Relaxed surfaces of Ti8C3N (P63mc)

Miller indices refer to the conventional cell with roughly a = 6.1 Å, c = 9.9 Å. A slab's termination, or an adsorbate's site, needn't be the most stable one. Unless it was free, the lattice is the bulk crystal's, which may come from another functional.

A (11-23) slab (30 C, 10 N and 80 Ti atoms), relaxed in r2SCAN with the first 50 atoms held:
120
Lattice="10.465 0 0 5.2325 13.379 0 0 0 27.7093" pbc="T T F"
Ti 7.892 4.127 11.683
Ti 5.32 10.766 11.739
Ti 2.66 4.025 11.795
Ti 10.465 10.862 11.828
N 3.488 2.121 11.992
Ti 8.721 6.857 12.246
Ti 4.372 0.216 12.318
Ti 9.604 0.243 12.289
Ti 3.511 6.919 12.304
C 4.359 4.991 12.584
C 9.592 4.994 12.581
C 8.718 11.682 12.583
Ti 5.145 3.053 12.85
Ti 7.805 9.794 12.794
Ti 10.465 3.149 12.939
Ti 13.037 9.691 12.906
N 12.209 7.787 13.103
Ti 6.093 5.909 13.4
Ti 11.326 5.883 13.429
Ti 6.977 12.523 13.357
Ti 12.186 12.586 13.415
C 1.747 3.969 13.694
C 6.106 10.66 13.692
C 11.338 10.658 13.695
Ti 2.66 2.081 13.905
Ti 7.892 1.978 14.017
Ti 10.552 8.719 13.961
Ti 5.232 8.816 14.05
N 8.721 0.074 14.214
Ti 3.488 4.81 14.468
Ti 8.744 4.873 14.526
Ti 14.837 11.549 14.54
Ti 9.604 11.576 14.511
C 4.359 2.948 14.804
C 9.592 2.945 14.807
C 13.951 9.636 14.805
Ti 13.037 7.747 15.017
Ti 10.377 1.007 15.072
Ti 7.805 7.645 15.128
Ti 5.232 1.103 15.161
N 6.977 5.741 15.325
Ti 11.326 3.863 15.623
Ti 6.954 10.539 15.637
Ti 12.209 10.476 15.579
Ti 6.093 3.836 15.651
C 6.979 1.923 15.916
C 6.106 8.611 15.918
C 11.338 8.614 15.915
Ti 7.892 0.035 16.128
Ti 5.32 6.673 16.183
Ti 13.217 8.297 7.466
N 3.532 6.575 7.646
C 4.444 9.201 8.117
Ti 13.87 11.051 8.119
Ti 5.147 7.228 8.445
Ti 7.783 0.451 8.583
Ti 10.471 7.421 8.563
N 12.152 11.964 8.676
Ti 7.074 3.272 9.124
Ti 6.113 9.897 9.08
Ti 11.421 10.053 9.097
C 6.042 1.422 9.188
Ti 2.705 6.215 9.345
C 12.245 8.097 9.253
Ti 7.861 6.081 9.648
Ti 10.57 12.867 9.576
Ti 5.214 12.956 9.58
N 8.751 4.218 9.726
Ti 13.971 9.002 10.102
Ti 4.369 2.171 10.163
Ti 9.52 2.306 10.18
Ti 8.759 8.955 10.166
C 4.357 7.024 10.334
C 9.59 7.026 10.323
C 8.722 0.393 10.401
Ti 10.358 5.107 10.61
Ti 13.051 11.878 10.642
Ti 5.255 5.19 10.708
Ti 7.81 11.761 10.712
N 7.014 9.847 10.883
Ti 6.953 1.27 11.173
Ti 6.086 7.94 11.219
Ti 11.37 7.865 11.179
Ti 1.708 1.233 11.283
C 6.1 12.711 11.445
C 6.975 6.02 11.506
C 11.335 12.728 11.497
Ti 10.46 6.75 16.239
Ti 7.833 13.349 16.193
N 8.71 11.419 16.454
Ti 8.724 2.751 16.681
Ti 9.548 9.483 16.699
Ti 4.422 9.578 16.673
Ti 3.51 2.815 16.771
C 8.69 7.558 17.029
C 4.36 0.87 17.058
C 9.545 0.878 17.099
Ti 7.778 5.687 17.236
Ti 2.641 5.647 17.289
Ti 10.34 12.31 17.36
Ti 5.202 12.45 17.395
N 1.732 3.711 17.53
Ti 0.907 1.764 17.699
Ti 6.044 1.83 17.747
Ti 6.933 8.406 17.764
Ti 12.041 8.543 17.867
C 11.349 6.579 18.138
C 6.141 6.531 18.224
C 6.893 13.215 18.2
Ti 5.198 4.692 18.344
Ti 7.867 11.368 18.32
Ti 10.591 4.655 18.439
Ti 4.376 7.345 18.811
Ti 9.642 7.532 18.809
Ti 3.416 0.645 18.872
C 9.429 12.245 19.101
C 3.571 5.532 19.286
Ti 2.586 3.716 19.377
Ti 12.287 6.34 19.957
C 11.494 4.585 20.202
